Relaxed structures from a DFT study of these cases:
- a Zn vacancy near the interface of amorphous Al2O3 on amorphous InGaZn4O7
- a Zn vacancy with added H near the interface of amorphous Al2O3 on amorphous InGaZn4O7

They can include metastable forms and reference structures, such as a clean host or a free molecule. Learned potentials proposed many of the starting structures, and made any amorphous part.

A periodic cell (Al52Ga11HIn11O155Zn43, charge +1), relaxed in r2SCAN:
273
Lattice="11 0 0 0 11 0 0 0 25.5228" pbc="T T T"
O 2.185 0.311 0.047
Zn 3.581 4.39 0.045
Al 3.624 1.346 0.075
Zn 0.558 1.324 0.19
O 5.525 3.879 0.176
O 8.573 7.761 0.184
Zn 2.283 6.941 0.348
Al 10.686 4.581 0.355
Zn 10.534 7.906 0.43
Zn 5.1 8.633 0.386
Ga 6.653 0.501 0.513
O 7.009 9.729 0.598
In 7.569 5.82 0.661
O 3.218 8.825 0.799
Zn 8.64 2.289 1.431
O 3.012 5.596 1.45
O 6.026 7.2 1.452
O 3.986 1.84 1.739
O 10.444 1.537 1.845
O 6.897 1.345 2.137
O 7.776 3.97 2.067
O 0.885 7.596 2.106
In 7.77 8.454 2.127
O 10.864 4.465 2.15
In 5.724 3.174 2.273
Zn 4.486 6.494 2.394
Zn 1.37 5.698 2.579
O 8.704 6.598 2.58
Zn 2.393 8.857 2.635
Zn 10.756 10.876 2.793
O 9.572 9.348 2.981
Ga 3.088 0.919 3.085
O 1.709 10.642 3.084
Zn 0.355 2.762 3.163
O 4.885 4.841 3.338
Zn 10.507 7.653 3.535
In 8.964 4.805 3.632
O 3.833 7.882 3.654
O 6.994 9.577 3.694
O 2.176 2.396 3.823
Zn 6.354 0.584 3.861
O 4.438 10.944 3.873
O 5.523 2.454 4.398
O 1.969 5.453 4.452
Zn 5.306 8.917 4.471
Ga 8.707 9.987 4.628
O 10.217 3.341 4.711
In 3.423 3.829 4.67
O 10.334 0.146 4.806
Zn 5.752 5.737 4.838
O 0.973 8.35 4.871
O 9.967 6.291 5.046
Zn 2.652 7.275 5.111
Zn 1.103 10.305 5.174
O 7.576 4.997 5.268
O 7.728 0.404 5.41
O 6.37 7.361 5.601
Zn 4.38 0.495 5.746
In 0.395 4.801 5.745
O 8.958 8.622 5.844
Zn 9.47 1.546 5.909
Ga 8.157 6.843 5.919
In 6.485 3.217 6.136
O 4.665 4.63 6.094
O 2.513 0.208 6.196
O 5.155 9.727 6.252
O 1.867 3.541 6.635
In 10.802 7.939 6.612
O 3.341 7.706 6.875
Zn 1.544 1.612 6.987
Zn 6.747 10.702 6.977
O 5.496 1.398 7.103
O 8.24 2.473 7.109
Zn 5.439 8.13 7.311
O 0.619 6.145 7.404
Zn 2.838 9.567 7.438
O 0.818 9.492 7.484
O 10.729 1.464 7.572
O 8.684 6.818 7.748
Zn 4.677 5.06 7.979
O 6.259 3.983 8.174
Zn 2.361 6.772 8.242
Zn 9.723 2.853 8.529
Ga 2.002 3.788 8.498
O 6.85 9.451 8.485
Zn 4.246 1.138 8.595
O 5.649 6.68 8.571
Zn 0.062 10.83 8.639
Zn 6.956 2.256 8.719
Zn 7.322 5.559 8.722
O 2.564 2.062 8.88
Zn 10.261 5.694 8.931
O 3.892 10.247 8.943
O 3.123 5.089 9.117
O 0.399 3.975 9.35
O 8.79 4.471 9.288
In 8.577 8.405 9.285
O 9.525 10.199 9.687
O 5.681 1.363 9.946
O 2.386 7.695 9.879
O 8.501 2.047 9.988
O 10.433 7.301 9.964
Zn 5.762 10.166 10.08
O 1.167 10.944 10.282
Zn 5.45 7.2 10.406
O 7.511 7.056 10.508
In 2.88 9.567 10.717
Ga 8.556 0.408 10.796
In 2.167 1.69 10.994
Ga 0.96 7.308 10.971
Ga 8.386 3.652 11.06
O 4.812 8.81 11.25
O 6.576 3.93 11.304
Zn 0.452 4.375 11.311
Zn 3.415 5.113 11.257
H 8.042 6.874 11.302
Ga 5.41 2.482 11.377
O 7.192 10.402 11.377
O 3.702 3.187 11.471
Zn 10.812 10.107 11.501
O 9.648 4.788 11.733
O 3.471 0.283 11.835
O 9.887 0.669 12.014
O 1.632 5.826 11.987
O 4.91 6.125 11.973
O 1.171 8.833 11.995
O 0.817 2.706 12.194
O 9.525 9.034 12.635
O 8.382 2.604 12.845
Zn 6.488 5.297 12.769
Zn 4.754 7.835 13.018
Zn 7.735 9.599 13.044
O 5.61 1.643 13.117
Ga 10.177 2.166 13.139
Al 4.122 0.539 13.427
Zn 9.662 5.423 13.559
O 7.962 6.257 13.593
Zn 0.024 8.633 13.708
O 2.978 7.566 13.838
Al 1.952 6.104 13.97
Ga 7.085 2.422 14.12
Zn 1.596 2.691 14.136
Zn 4.304 3.282 14.072
O 6.366 8.368 14.095
O 2.723 4.469 14.165
O 0.162 6.732 14.151
O 3.201 1.667 14.312
O 10.444 3.822 14.314
O 6.168 4.084 14.331
O 4.233 9.988 14.337
O 0.144 1.307 14.407
O 7.197 10.692 14.605
O 1.255 9.684 14.819
Al 2.857 8.935 14.941
Al 7.574 7.312 14.957
Al 5.791 9.798 15.263
Al 0.347 0.045 15.533
O 7.786 1.924 15.769
O 9.072 7.837 15.805
O 1.728 6.018 15.886
O 9.705 10.445 15.95
Al 8.124 0.217 15.981
Al 10.707 3.821 16.045
O 4.312 5.743 15.989
Al 0.098 6.756 15.992
Al 2.901 4.515 16.094
Al 5.872 4.809 16.052
O 1.455 3.297 16.197
O 4.569 3.294 16.152
O 6.783 6.414 16.222
O 5.312 0.189 16.552
O 10.067 5.446 16.564
O 3.172 8.406 16.583
O 6.371 8.931 16.701
O 0.889 0.582 17.038
O 7.368 4.191 16.985
O 0.322 8.214 17.041
Al 9.722 8.989 16.963
Al 4.823 1.819 17.094
O 9.835 2.907 17.213
Al 3.535 6.537 17.423
Al 1.605 2.049 17.487
Al 7.947 2.568 17.521
Al 8.543 5.382 17.543
O 7.725 0.038 17.725
Al 6.423 7.484 17.796
Al 1.902 8.661 17.824
O 3.266 1.568 17.918
O 3.018 4.78 17.887
Al 6.067 10.274 17.98
O 6.152 2.357 18.199
O 5.037 6.557 18.438
O 7.789 6.629 18.56
O 2.425 7.22 18.633
O 9.467 9.446 18.664
O 2.193 10.061 18.816
O 1.087 2.978 18.89
O 8.788 1.925 19.079
Al 10.199 3.097 19.083
O 9.169 4.594 19.091
O 5.963 8.84 19.077
Al 8.929 0.163 19.236
Al 3.304 0.371 19.23
O 5.066 0.154 19.32
Al 2.495 4.21 19.453
Al 5.732 3.119 19.716
O 3.928 3.139 20.081
O 6.458 4.709 20.061
O 1.139 5.306 20.08
Al 5.197 5.95 20.093
O 0.72 8.422 20.14
Al 9.991 8.518 20.062
Al 8.185 5.636 20.156
O 10.664 0.263 20.262
Al 2.023 6.977 20.343
Al 1.171 10.157 20.415
O 9.334 7.005 20.473
O 3.571 5.604 20.64
Al 5.033 8.665 20.578
O 7.743 10.832 20.557
O 2.436 0.439 20.781
Al 6.086 0.367 20.853
O 10.544 3.037 20.93
O 3.301 8.36 20.987
O 5.88 2.088 21.144
O 5.855 7.181 21.198
Al 0.581 4.362 21.43
O 9.51 9.199 21.648
Al 10.74 1.44 21.669
O 5.294 10.007 21.668
Al 4.223 2.656 21.838
O 8.375 5.553 22.033
O 2.202 3.757 22.061
O 1.832 6.65 22.152
Al 9.028 7.305 22.198
Al 8.396 10.501 22.228
O 0.951 10.072 22.357
O 9.232 1.142 22.527
Al 3.289 5.351 22.516
Al 2.348 0.325 22.576
O 3.95 1.166 22.772
O 4.712 4.096 22.819
Al 2.969 8.088 22.759
O 1.062 1.617 22.949
O 6.835 0.338 23.013
O 10.797 4.813 22.973
O 7.635 7.935 23.026
Al 5.972 7.231 23.095
O 4.208 6.846 23.171
Al 8.962 4.584 23.345
O 10.436 7.503 23.288
O 7.556 3.387 23.408
Al 10.614 9.323 23.377
Al 5.07 10.587 23.394
O 3.253 9.863 23.507
Al 7.903 1.669 23.564
Al 0.816 6.362 23.665
Al 1.648 3.263 23.789
O 8.963 9.96 23.901
Al 6.04 4.219 24.002
O 2.287 5.096 24.104
O 5.758 8.881 24.105
O 6.522 5.886 24.226
O 1.937 7.875 24.241
Al 7.706 8.896 24.563
O 3.013 2.731 24.794
Al 2.127 9.573 25.034
O 5.053 0.423 25.097
O 0.39 3.158 25.118
O 9.08 4.744 25.131
O 0.299 9.555 25.096
O 8.027 1.48 25.291
O 0.353 6.147 25.442

A periodic cell (Al52Ga11HIn11O155Zn43, charge -1), relaxed in r2SCAN:
273
Lattice="11 0 0 0 11 0 0 0 25.5228" pbc="T T T"
Al 3.611 1.346 0.055
Zn 3.56 4.394 0.052
Zn 0.548 1.326 0.212
O 5.511 3.885 0.174
O 8.564 7.751 0.172
Al 10.668 4.578 0.353
Zn 2.243 6.964 0.383
Zn 5.076 8.622 0.37
Ga 6.635 0.485 0.511
Zn 10.514 7.906 0.471
O 6.998 9.716 0.58
In 7.541 5.797 0.672
O 3.197 8.835 0.794
O 2.984 5.596 1.448
O 5.981 7.192 1.415
Zn 8.623 2.252 1.453
O 3.962 1.839 1.716
O 10.432 1.52 1.849
O 6.869 1.321 2.131
O 7.763 3.922 2.071
O 10.848 4.458 2.141
O 0.866 7.595 2.122
In 7.748 8.427 2.118
In 5.703 3.163 2.283
Zn 4.463 6.495 2.402
O 8.593 6.533 2.534
Zn 1.345 5.692 2.594
Zn 2.392 8.873 2.655
Zn 10.765 10.858 2.823
O 9.559 9.328 2.949
O 1.7 10.648 3.031
Ga 3.066 0.921 3.078
Zn 0.343 2.756 3.166
O 4.874 4.848 3.329
In 8.938 4.787 3.635
Zn 10.536 7.703 3.615
O 3.806 7.877 3.655
O 6.965 9.542 3.664
O 2.169 2.41 3.801
O 4.416 10.939 3.841
Zn 6.318 0.574 3.863
O 5.489 2.476 4.379
O 1.955 5.45 4.448
Zn 5.299 8.886 4.492
Ga 8.666 9.991 4.598
O 10.208 3.333 4.702
In 3.417 3.824 4.688
O 10.307 0.129 4.799
Zn 5.752 5.71 4.849
O 0.941 8.329 4.934
O 9.953 6.261 5
Zn 2.632 7.272 5.132
O 7.573 4.972 5.287
Zn 0.999 10.269 5.343
O 7.691 0.403 5.359
O 6.373 7.344 5.591
Zn 4.347 0.456 5.724
In 0.381 4.8 5.744
O 8.973 8.593 5.753
Zn 9.47 1.56 5.905
Ga 8.155 6.844 5.899
O 4.643 4.652 6.102
O 2.491 0.202 6.2
In 6.467 3.169 6.156
O 5.135 9.708 6.246
O 1.866 3.555 6.618
In 10.736 7.913 6.711
O 3.335 7.697 6.877
O 5.466 1.391 7.03
Zn 1.587 1.621 7.047
Zn 6.731 10.733 6.963
O 8.241 2.447 7.13
Zn 5.517 8.147 7.345
O 0.607 6.117 7.42
O 0.79 9.516 7.443
Zn 2.9 9.567 7.429
O 10.755 1.473 7.564
O 8.736 6.876 7.731
Zn 4.704 5.11 7.99
O 6.235 3.959 8.146
Zn 2.352 6.797 8.242
Zn 9.75 2.845 8.537
Ga 2.014 3.841 8.477
O 6.9 9.497 8.451
Zn 4.295 1.178 8.57
Zn 7.355 5.52 8.58
O 5.748 6.684 8.609
Zn 0.03 10.838 8.633
O 2.631 2.134 8.844
Zn 7.049 2.307 8.779
O 3.953 10.278 8.921
Zn 10.278 5.685 9.022
O 3.133 5.136 9.112
O 8.787 4.482 9.265
O 0.429 3.97 9.373
In 8.522 8.404 9.426
O 9.549 10.214 9.784
O 5.707 1.44 9.914
O 2.37 7.752 9.856
O 10.456 7.322 9.984
Zn 5.789 10.19 10.036
O 8.605 2.062 10.065
O 1.28 0.006 10.162
Zn 5.64 7.263 10.462
In 2.914 9.613 10.688
Ga 8.589 0.437 10.946
In 2.216 1.727 10.951
Ga 0.994 7.327 10.984
O 7.467 7.634 10.99
Ga 8.45 3.709 11.071
Zn 3.457 5.151 11.22
O 6.634 3.964 11.304
O 4.791 8.846 11.279
Ga 5.452 2.529 11.365
Zn 0.505 4.363 11.355
Zn 10.926 10.18 11.376
O 7.104 10.569 11.413
O 3.734 3.225 11.476
O 9.716 4.84 11.724
O 3.484 0.323 11.833
O 1.67 5.844 11.993
O 4.94 6.121 11.96
O 1.159 8.856 12.001
O 9.903 0.532 12.202
O 0.831 2.662 12.186
H 9.3 7.858 12.293
Zn 7.393 9.068 12.567
Zn 6.574 5.382 12.734
O 9.381 8.725 12.724
O 8.432 2.637 12.854
Zn 4.667 7.793 12.984
O 5.626 1.684 13.102
Ga 10.202 2.119 13.164
Al 4.156 0.56 13.416
Zn 9.692 5.407 13.57
O 7.997 6.206 13.715
Zn 0.07 8.671 13.678
O 2.952 7.575 13.87
Zn 4.32 3.314 14.021
Al 1.952 6.109 14
Ga 7.106 2.444 14.094
Zn 1.62 2.697 14.136
O 6.303 8.267 14.092
O 2.724 4.478 14.187
O 0.187 6.754 14.178
O 3.236 1.687 14.314
O 10.51 3.829 14.317
O 6.172 4.099 14.313
O 4.23 9.998 14.322
O 0.175 1.357 14.489
O 7.187 10.614 14.575
O 1.256 9.712 14.824
Al 2.86 8.964 14.943
Al 7.578 7.311 14.998
Al 5.804 9.761 15.207
Al 0.352 0.059 15.566
O 7.793 1.898 15.742
Al 8.104 0.174 15.91
O 1.75 6.023 15.933
O 9.051 7.827 15.882
O 9.714 10.446 15.95
Al 10.723 3.815 16.044
Al 5.877 4.793 16.03
O 4.331 5.747 16
Al 0.105 6.752 16.01
Al 2.931 4.493 16.111
O 1.473 3.298 16.227
O 4.569 3.297 16.15
O 6.832 6.383 16.285
O 5.284 0.181 16.547
O 10.065 5.439 16.573
O 3.17 8.427 16.585
O 6.308 8.896 16.686
O 7.364 4.156 16.97
O 0.327 8.223 17.049
Al 9.729 9.003 16.97
O 0.895 0.558 17.085
Al 4.812 1.812 17.072
O 9.848 2.887 17.204
Al 3.513 6.529 17.413
Al 1.595 2.043 17.5
Al 7.954 2.539 17.485
Al 8.488 5.411 17.498
O 7.72 0.005 17.69
Al 6.407 7.482 17.81
Al 1.906 8.669 17.818
O 3.262 1.574 17.927
O 3.038 4.771 17.908
Al 6.048 10.264 17.94
O 6.146 2.333 18.189
O 5.008 6.585 18.456
O 7.76 6.622 18.598
O 2.408 7.221 18.63
O 9.472 9.443 18.675
O 2.198 10.047 18.838
O 1.079 2.973 18.908
O 8.779 1.91 19.059
Al 10.18 3.099 19.062
O 9.147 4.59 19.062
O 5.983 8.851 19.08
Al 8.91 0.149 19.209
Al 3.297 0.37 19.229
O 5.053 0.139 19.313
Al 2.486 4.204 19.456
Al 5.722 3.103 19.697
O 3.92 3.125 20.09
O 6.437 4.693 20.056
O 1.127 5.31 20.077
Al 8.182 5.627 20.139
Al 5.184 5.939 20.089
Al 9.991 8.508 20.065
O 0.717 8.421 20.161
O 10.662 0.262 20.268
Al 2.014 6.976 20.338
Al 1.166 10.158 20.419
O 9.353 6.985 20.474
O 3.56 5.593 20.644
Al 5.032 8.657 20.565
O 7.742 10.831 20.55
O 2.433 0.436 20.788
Al 6.079 0.351 20.822
O 10.512 3.044 20.923
O 3.303 8.347 20.987
O 5.88 2.07 21.131
O 5.846 7.171 21.196
Al 0.557 4.365 21.421
O 9.495 9.19 21.644
Al 10.725 1.447 21.658
O 5.294 10 21.658
Al 4.235 2.638 21.832
O 8.358 5.545 22.022
O 2.174 3.764 22.053
O 1.824 6.649 22.151
Al 9.022 7.295 22.191
Al 8.391 10.499 22.222
O 0.941 10.07 22.37
O 9.223 1.141 22.527
Al 3.271 5.339 22.511
Al 2.335 0.324 22.582
O 3.944 1.158 22.774
O 4.699 4.081 22.815
Al 2.966 8.075 22.758
O 1.049 1.623 22.933
O 6.832 0.325 23.017
O 10.776 4.812 22.969
O 7.628 7.925 23.019
Al 5.965 7.219 23.087
O 4.201 6.828 23.169
Al 8.941 4.582 23.342
O 10.429 7.496 23.28
O 7.539 3.376 23.405
Al 10.606 9.312 23.383
Al 5.066 10.575 23.384
O 3.25 9.849 23.494
Al 7.893 1.659 23.568
Al 0.81 6.36 23.669
Al 1.632 3.263 23.781
O 8.956 9.953 23.895
Al 6.024 4.212 24.001
O 2.268 5.091 24.099
O 5.745 8.87 24.09
O 6.521 5.874 24.211
O 1.934 7.865 24.241
Al 7.7 8.885 24.558
O 3.007 2.738 24.778
Al 2.113 9.568 25.022
O 5.039 0.414 25.086
O 0.38 3.155 25.115
O 9.063 4.737 25.125
O 0.288 9.536 25.1
O 8.014 1.468 25.292
O 0.334 6.148 25.442
O 2.167 0.32 25.506

A periodic cell (Al52Ga11HIn11O155Zn43, charge -1), relaxed in r2SCAN:
273
Lattice="11 0 0 0 11 0 0 0 25.5228" pbc="T T T"
Al 3.614 1.346 0.059
Zn 3.564 4.398 0.054
Zn 0.55 1.327 0.207
O 5.517 3.889 0.176
O 8.563 7.746 0.161
Al 10.668 4.577 0.349
Zn 2.23 6.969 0.39
Zn 5.075 8.616 0.365
Ga 6.633 0.478 0.521
Zn 10.508 7.907 0.479
O 6.995 9.71 0.57
In 7.542 5.79 0.672
O 3.197 8.837 0.789
O 2.983 5.598 1.444
O 5.978 7.184 1.407
Zn 8.625 2.243 1.454
O 3.968 1.827 1.723
O 10.433 1.511 1.838
O 6.874 1.311 2.141
O 7.769 3.915 2.07
O 10.851 4.449 2.135
O 0.866 7.587 2.117
In 7.742 8.419 2.109
In 5.715 3.154 2.288
Zn 4.462 6.492 2.401
O 8.596 6.527 2.521
Zn 1.344 5.682 2.592
Zn 2.385 8.87 2.65
Zn 10.762 10.846 2.813
O 9.554 9.322 2.921
O 1.699 10.645 3.018
Ga 3.069 0.911 3.089
Zn 0.339 2.742 3.159
O 4.874 4.839 3.323
In 8.944 4.783 3.635
Zn 10.51 7.687 3.608
O 3.805 7.879 3.644
O 6.953 9.551 3.638
O 2.166 2.4 3.8
Zn 6.315 0.582 3.893
O 4.411 10.95 3.881
O 5.518 2.476 4.391
O 1.976 5.429 4.439
Zn 5.302 8.886 4.485
Ga 8.65 9.972 4.579
O 10.207 3.305 4.695
In 3.43 3.8 4.673
O 10.294 0.114 4.785
Zn 5.743 5.705 4.842
O 0.914 8.33 4.916
O 9.98 6.221 4.975
Zn 2.599 7.274 5.1
O 7.572 4.975 5.282
Zn 0.984 10.261 5.339
O 7.689 0.366 5.389
O 6.353 7.331 5.583
In 0.395 4.775 5.722
O 8.95 8.54 5.684
Zn 4.348 0.433 5.78
Zn 9.454 1.533 5.898
Ga 8.126 6.809 5.942
O 4.656 4.603 6.098
O 2.476 0.19 6.212
In 6.477 3.2 6.176
O 5.182 9.713 6.24
O 1.856 3.528 6.638
In 10.699 7.896 6.689
O 3.273 7.726 6.836
Zn 1.553 1.6 7.048
Zn 6.765 10.675 7.005
O 5.484 1.39 7.09
O 8.233 2.442 7.112
Zn 5.415 8.133 7.31
O 0.636 6.105 7.389
O 0.733 9.511 7.432
Zn 2.787 9.544 7.471
O 10.73 1.443 7.591
O 8.842 6.871 7.716
Zn 4.683 5.047 7.98
O 6.262 3.982 8.211
Zn 2.398 6.755 8.224
Zn 9.698 2.814 8.52
Ga 1.994 3.805 8.497
O 5.525 6.696 8.531
O 6.894 9.463 8.521
Zn 4.256 1.123 8.589
Zn 6.961 2.242 8.73
Zn 0.04 10.814 8.682
Zn 10.245 5.668 8.825
O 2.601 2.096 8.881
Zn 7.256 5.562 8.936
O 3.877 10.245 8.925
O 3.117 5.093 9.137
O 8.816 4.416 9.322
O 0.415 3.969 9.392
In 8.478 8.333 9.585
O 2.26 7.769 9.793
O 9.559 10.107 9.754
O 5.684 1.343 9.957
O 8.505 1.989 10.02
Zn 5.761 10.153 10.068
O 10.362 7.061 10.178
O 1.194 10.97 10.263
Zn 5.506 7.24 10.392
O 7.431 6.83 10.48
In 2.859 9.591 10.712
Ga 8.583 0.346 10.84
In 2.16 1.691 10.979
Ga 8.381 3.624 11.037
Ga 0.972 7.318 11.008
Zn 3.454 5.123 11.227
H 9.533 5.796 11.225
O 4.769 8.816 11.244
O 6.584 3.929 11.291
Zn 0.522 4.406 11.314
Ga 5.413 2.483 11.363
O 7.229 10.285 11.363
O 3.71 3.197 11.517
Zn 10.802 10.056 11.523
O 9.645 4.96 11.748
O 3.496 0.317 11.827
O 1.676 5.837 12.021
O 4.906 6.127 11.973
O 1.234 8.816 12.037
O 9.863 0.639 12.101
O 0.799 2.729 12.182
Zn 6.59 5.432 12.646
O 9.517 8.89 12.656
O 8.459 2.766 12.837
Zn 4.748 7.835 12.986
O 5.675 1.645 13.097
Ga 10.2 2.13 13.14
Zn 7.788 9.505 13.057
Al 4.158 0.573 13.411
Zn 9.697 5.495 13.707
O 7.972 6.205 13.721
Zn 0.03 8.639 13.711
O 3.02 7.578 13.887
Zn 4.319 3.348 13.98
Al 2.008 6.129 13.999
Ga 7.112 2.516 14.074
Zn 1.613 2.726 14.133
O 6.32 8.321 14.129
O 2.725 4.491 14.209
O 0.245 6.733 14.25
O 3.239 1.724 14.274
O 10.501 3.857 14.313
O 6.157 4.13 14.282
O 4.237 10.029 14.333
O 0.175 1.359 14.455
O 7.211 10.626 14.604
O 1.267 9.705 14.829
Al 2.87 8.975 14.937
Al 7.554 7.32 14.997
Al 5.785 9.777 15.248
Al 0.368 0.061 15.542
O 7.802 1.923 15.712
Al 8.129 0.214 15.944
O 9.001 7.876 15.877
Al 10.724 3.818 16.042
Al 5.892 4.806 16.016
O 4.357 5.744 16.006
O 1.847 6.056 16.004
O 9.725 10.472 15.956
O 4.58 3.295 16.132
Al 2.973 4.478 16.124
Al 0.209 6.736 16.074
O 1.475 3.313 16.223
O 6.837 6.395 16.299
O 5.317 0.203 16.543
O 10.091 5.462 16.575
O 3.183 8.462 16.589
O 6.304 8.922 16.716
O 7.387 4.17 16.939
Al 9.729 9.013 16.962
O 0.916 0.573 17.055
Al 4.825 1.827 17.072
O 0.331 8.235 17.06
O 9.851 2.89 17.196
Al 3.492 6.532 17.393
Al 1.605 2.053 17.497
Al 7.963 2.563 17.486
Al 8.487 5.442 17.487
O 7.729 0.04 17.698
Al 6.401 7.5 17.823
Al 1.921 8.695 17.822
O 3.274 1.583 17.92
O 3.07 4.754 17.922
Al 6.06 10.284 17.964
O 6.159 2.358 18.182
O 4.99 6.616 18.456
O 7.756 6.636 18.603
O 2.397 7.229 18.621
O 9.475 9.458 18.669
O 2.204 10.072 18.843
O 1.082 2.976 18.905
O 9.146 4.601 19.046
O 8.788 1.928 19.06
Al 10.188 3.114 19.064
O 5.997 8.871 19.101
Al 8.928 0.167 19.221
Al 3.306 0.394 19.24
O 5.065 0.167 19.317
Al 2.499 4.209 19.471
Al 5.726 3.107 19.7
O 6.434 4.701 20.043
O 3.924 3.111 20.097
O 1.125 5.315 20.069
Al 8.183 5.634 20.134
Al 5.178 5.946 20.077
Al 9.993 8.517 20.058
O 0.72 8.436 20.157
O 10.664 0.276 20.267
Al 2.01 6.984 20.332
Al 1.169 10.17 20.425
O 9.363 6.989 20.466
O 7.75 10.844 20.549
O 3.558 5.586 20.637
Al 5.032 8.657 20.57
O 2.435 0.448 20.796
Al 6.09 0.358 20.843
O 10.514 3.057 20.922
O 3.303 8.346 20.983
O 5.894 2.081 21.136
O 5.843 7.169 21.192
Al 0.556 4.381 21.422
O 9.497 9.195 21.636
Al 10.728 1.46 21.662
O 5.289 10.004 21.657
Al 4.249 2.636 21.838
O 2.17 3.773 22.049
O 8.358 5.549 22.012
O 1.822 6.649 22.145
Al 9.026 7.301 22.184
Al 8.399 10.504 22.221
O 0.939 10.079 22.371
O 9.227 1.148 22.53
Al 3.27 5.339 22.509
Al 2.337 0.33 22.591
O 3.951 1.159 22.777
O 4.699 4.082 22.816
Al 2.967 8.073 22.756
O 1.053 1.631 22.933
O 6.832 0.329 23.002
O 10.771 4.824 22.966
O 7.629 7.929 23.009
Al 5.967 7.217 23.082
O 4.201 6.827 23.164
Al 8.937 4.589 23.339
O 10.431 7.502 23.273
O 7.539 3.378 23.401
Al 10.608 9.315 23.387
Al 5.064 10.571 23.387
O 3.25 9.848 23.49
Al 7.891 1.661 23.568
Al 0.808 6.364 23.669
Al 1.638 3.268 23.782
O 8.957 9.955 23.891
Al 6.025 4.213 24.002
O 2.268 5.092 24.096
O 5.743 8.867 24.083
O 6.526 5.874 24.203
O 1.933 7.864 24.237
Al 7.701 8.883 24.553
O 3.013 2.74 24.781
Al 2.113 9.568 25.02
O 5.041 0.412 25.086
O 0.383 3.157 25.109
O 9.062 4.734 25.121
O 0.289 9.534 25.101
O 8.003 1.466 25.292
O 0.329 6.149 25.438
O 2.169 0.323 25.49
